Relaxed structures from a DFT study of a free-standing 2.16 nm diameter [100] nanowire of Al3Sc (Pm-3m); 88 atoms per repeat

They can include metastable forms, forms that only their symmetry keeps from distorting, and reference structures, such as a clean host or a free molecule. Many lattices were held, and may come from another functional.

A wire (66 Al and 22 Sc atoms), relaxed in PBEsol:
88
Lattice="4.0866 0 0 0 32 0 0 -16 27.7128" pbc="T F F"
Sc 0 11.08 4.633
Sc 0 6.977 4.679
Al 2.043 9.014 4.74
Sc 0 2.961 4.796
Al 2.043 4.93 4.799
Al 2.043 13.093 4.76
Al 0 13.197 6.604
Al 0 0.88 6.737
Al 2.043 2.875 6.739
Al 2.043 7.008 6.704
Al 0 9.051 6.678
Al 2.043 11.085 6.68
Al 0 4.977 6.755
Al 2.043 14.998 6.849
Al 2.043 0.882 8.733
Sc 0 -1.061 8.819
Sc 0 2.963 8.82
Al 2.043 4.965 8.776
Sc 0 7.012 8.763
Al 2.043 9.024 8.753
Sc 0 11.041 8.771
Al 2.043 13.042 8.801
Sc 0 15.036 8.852
Al 2.043 17.015 9.067
Al 2.043 -1.058 10.788
Al 0 0.898 10.834
Al 2.043 2.92 10.822
Al 0 4.962 10.819
Al 2.043 6.981 10.805
Al 0 9.011 10.803
Al 2.043 11.024 10.813
Al 0 13.034 10.827
Al 0 17.146 10.846
Al 2.043 15.019 10.883
Sc 0 -1.178 12.834
Al 2.043 4.949 12.837
Sc 0 6.983 12.84
Al 2.043 9.002 12.837
Sc 0 11.028 12.846
Al 2.043 0.848 12.865
Sc 0 2.907 12.869
Al 2.043 13.049 12.863
Sc 0 15.074 12.857
Al 2.043 17.159 12.85
Al 2.043 -1.116 14.871
Al 0 0.822 14.908
Al 2.043 2.897 14.881
Al 0 4.947 14.868
Al 2.043 6.98 14.858
Al 0 9.009 14.866
Al 2.043 11.027 14.878
Al 0 13.056 14.865
Al 2.043 15.134 14.877
Al 0 17.18 14.879
Sc 0 -1.224 16.938
Al 2.043 0.824 16.942
Sc 0 2.915 16.898
Al 2.043 4.957 16.881
Sc 0 6.99 16.884
Al 2.043 9.022 16.883
Sc 0 11.04 16.896
Al 2.043 13.068 16.909
Sc 0 15.037 16.86
Al 2.043 17.167 16.875
Al 0 17.121 18.824
Al 2.043 2.945 18.899
Al 0 4.972 18.89
Al 2.043 7.007 18.905
Al 0 9.009 18.913
Al 2.043 11.054 18.925
Al 0 13.079 18.935
Al 2.043 15.188 18.947
Al 2.043 -1.096 18.95
Al 0 0.748 19.054
Al 2.043 0.993 20.855
Sc 0 2.997 20.893
Al 2.043 5.027 20.876
Sc 0 7.001 20.931
Sc 0 11.005 20.893
Sc 0 15.094 20.949
Al 2.043 9.021 20.991
Al 2.043 13.091 21.044
Al 2.043 3.211 22.872
Al 0 4.99 23.002
Al 2.043 6.994 23.015
Al 0 9.024 23.036
Al 2.043 11.02 23.024
Al 0 12.969 22.978

A wire (66 Al and 22 Sc atoms), relaxed in r2SCAN:
88
Lattice="4.0866 0 0 0 32 0 0 -16 27.7128" pbc="T F F"
Sc 0 6.971 4.623
Sc 0 11.096 4.579
Al 2.043 9.018 4.73
Al 2.043 13.123 4.748
Sc 0 2.931 4.755
Al 2.043 4.912 4.785
Al 0 9.055 6.647
Al 0 13.21 6.586
Al 0 0.858 6.718
Al 2.043 2.858 6.719
Al 0 4.968 6.724
Al 2.043 7.005 6.673
Al 2.043 11.098 6.652
Al 2.043 15 6.821
Al 2.043 0.861 8.718
Sc 0 7.009 8.742
Al 2.043 9.026 8.728
Sc 0 -1.103 8.791
Sc 0 2.946 8.805
Al 2.043 4.956 8.758
Sc 0 11.047 8.755
Al 2.043 13.059 8.785
Sc 0 15.073 8.834
Al 2.043 17.069 9.106
Al 2.043 -1.072 10.773
Al 0 0.868 10.827
Al 2.043 2.902 10.813
Al 0 4.949 10.806
Al 2.043 6.978 10.788
Al 0 9.008 10.789
Al 2.043 11.028 10.798
Al 0 13.051 10.815
Al 2.043 15.04 10.873
Al 0 17.174 10.856
Sc 0 -1.233 12.831
Al 2.043 4.932 12.834
Sc 0 6.976 12.833
Al 2.043 9.002 12.826
Sc 0 11.034 12.838
Al 2.043 0.817 12.863
Sc 0 2.886 12.864
Al 2.043 13.061 12.856
Sc 0 15.093 12.862
Al 2.043 17.185 12.864
Al 2.043 -1.124 14.877
Al 0 0.792 14.913
Al 2.043 2.873 14.884
Al 0 4.933 14.865
Al 2.043 6.97 14.859
Al 0 9.007 14.864
Al 2.043 11.031 14.875
Al 0 13.069 14.865
Al 2.043 15.158 14.885
Al 0 17.207 14.887
Sc 0 2.901 16.904
Al 2.043 4.943 16.885
Sc 0 6.981 16.893
Al 2.043 9.019 16.888
Sc 0 11.044 16.902
Al 2.043 13.082 16.921
Sc 0 15.056 16.872
Al 2.043 17.189 16.896
Sc 0 -1.277 16.953
Al 2.043 0.798 16.956
Al 0 17.156 18.837
Al 2.043 2.93 18.916
Al 0 4.96 18.908
Al 2.043 7 18.918
Al 0 9.01 18.926
Al 2.043 11.065 18.937
Al 0 13.094 18.948
Al 2.043 -1.108 18.979
Al 2.043 15.219 18.961
Al 0 0.731 19.066
Al 2.043 0.965 20.857
Sc 0 2.976 20.93
Al 2.043 5.017 20.897
Sc 0 11.017 20.912
Sc 0 7.006 20.952
Al 2.043 9.03 21.016
Sc 0 15.129 20.981
Al 2.043 13.108 21.072
Al 2.043 3.247 22.926
Al 0 4.999 23.032
Al 2.043 7.008 23.042
Al 2.043 11.044 23.044
Al 0 12.985 23.01
Al 0 9.033 23.063
